Relaxed surfaces of CsMgAs (P4/nmm)

Miller indices refer to the conventional cell with roughly a = 4.7 Å, c = 8.5 Å. A slab's termination, or an adsorbate's site, needn't be the most stable one. Unless it was free, the lattice is the bulk crystal's, which may come from another functional.

A (001) slab (4 As, 4 Cs and 4 Mg atoms), relaxed in r2SCAN+rVV10:
12
Lattice="4.6141 0 0 0 4.6141 0 0 0 31.0146" pbc="T T F"
Cs 3.461 3.461 8.17
As 1.154 1.154 9.82
Mg 3.461 1.154 11.253
Mg 1.154 3.461 11.253
As 3.461 3.461 12.692
Cs 1.154 1.154 14.318
Cs 3.461 3.461 16.697
As 1.154 1.154 18.322
Mg 3.461 1.154 19.761
Mg 1.154 3.461 19.761
As 3.461 3.461 21.195
Cs 1.154 1.154 22.845

A (001) slab (6 As, 6 Cs and 6 Mg atoms), relaxed in r2SCAN+rVV10 with the first 6 atoms held:
18
Lattice="4.6141 0 0 0 4.6141 0 0 0 39.5375" pbc="T T F"
Cs 3.461 3.461 16.713
As 1.154 1.154 18.305
Mg 3.461 1.154 19.769
Mg 1.154 3.461 19.769
As 3.461 3.461 21.233
Cs 1.154 1.154 22.825
Cs 3.461 3.461 8.17
As 1.154 1.154 9.82
Mg 3.461 1.154 11.253
Mg 1.154 3.461 11.253
As 3.461 3.461 12.692
Cs 1.154 1.154 14.318
Cs 3.461 3.461 25.22
As 1.154 1.154 26.845
Mg 3.461 1.154 28.284
Mg 1.154 3.461 28.284
As 3.461 3.461 29.718
Cs 1.154 1.154 31.368
